Relaxed crystal structures

Bi2Al4Se7 (P-1), no spin, relaxed in r2SCAN:
{"group": "P-1", "cell": {"a": 8.059, "b": 7.634, "c": 12.319, "alpha": 88.68, "beta": 89.42, "gamma": 90.9}, "sites": [["Bi", "2i", 0.2513, 0.3533, 0.1231], ["Bi", "2i", 0.2531, 0.2596, 0.3705], ["Al", "2i", 0.2704, 0.7272, 0.0075], ["Al", "2i", 0.2735, 0.7337, 0.2446], ["Al", "2i", 0.2473, 0.7529, 0.5006], ["Al", "2i", 0.2389, 0.7345, 0.7545], ["Se", "2i", 0.4125, 0.9186, 0.1188], ["Se", "2i", 0.4315, 0.5946, 0.3844], ["Se", "2i", 0.09, 0.8978, 0.3608], ["Se", "2i", 0.4048, 0.9139, 0.6318], ["Se", "2i", 0.0785, 0.5757, 0.625], ["Se", "2i", 0.0687, 0.8578, 0.892], ["Se", "2i", 0.3984, 0.547, 0.873]]}

BiAl2Se4 (P4/nnc), relaxed in r2SCANh:
{"group": "P4/nnc", "origin": 2, "cell": {"a": 7.903, "c": 12.479}, "sites": [["Bi", "4e", 0.25, 0.25, 0.1244], ["Al", "4c", 0.25, 0.75, 0.75], ["Al", "4d", 0.25, 0.75, 0], ["Se", "16k", 0.0859, 0.5877, 0.1254]]}

Cu2GaAlSe4 (P2221), relaxed in r2SCAN:
{"group": "P222_1", "cell": {"a": 5.6, "b": 11.07, "c": 5.604}, "sites": [["Cu", "2c", 0, 0.1242, 0.25], ["Cu", "2d", 0.5, 0.3742, 0.25], ["Ga", "2c", 0, 0.6248, 0.25], ["Al", "2d", 0.5, 0.875, 0.25], ["Se", "2a", 0.7471, 0, 0], ["Se", "2b", 0.7459, 0.5, 0], ["Se", "4e", 0.2509, 0.2486, 0.0006]]}

CuHg2AlSe4 (I-4), relaxed in r2SCAN:
{"group": "I-4", "cell": {"a": 5.914, "c": 11.54}, "sites": [["Cu", "2a", 0, 0, 0], ["Hg", "2b", 0, 0, 0.5], ["Hg", "2c", 0, 0.5, 0.25], ["Al", "2d", 0, 0.5, 0.75], ["Se", "8g", 0.2097, 0.2511, 0.8756]]}
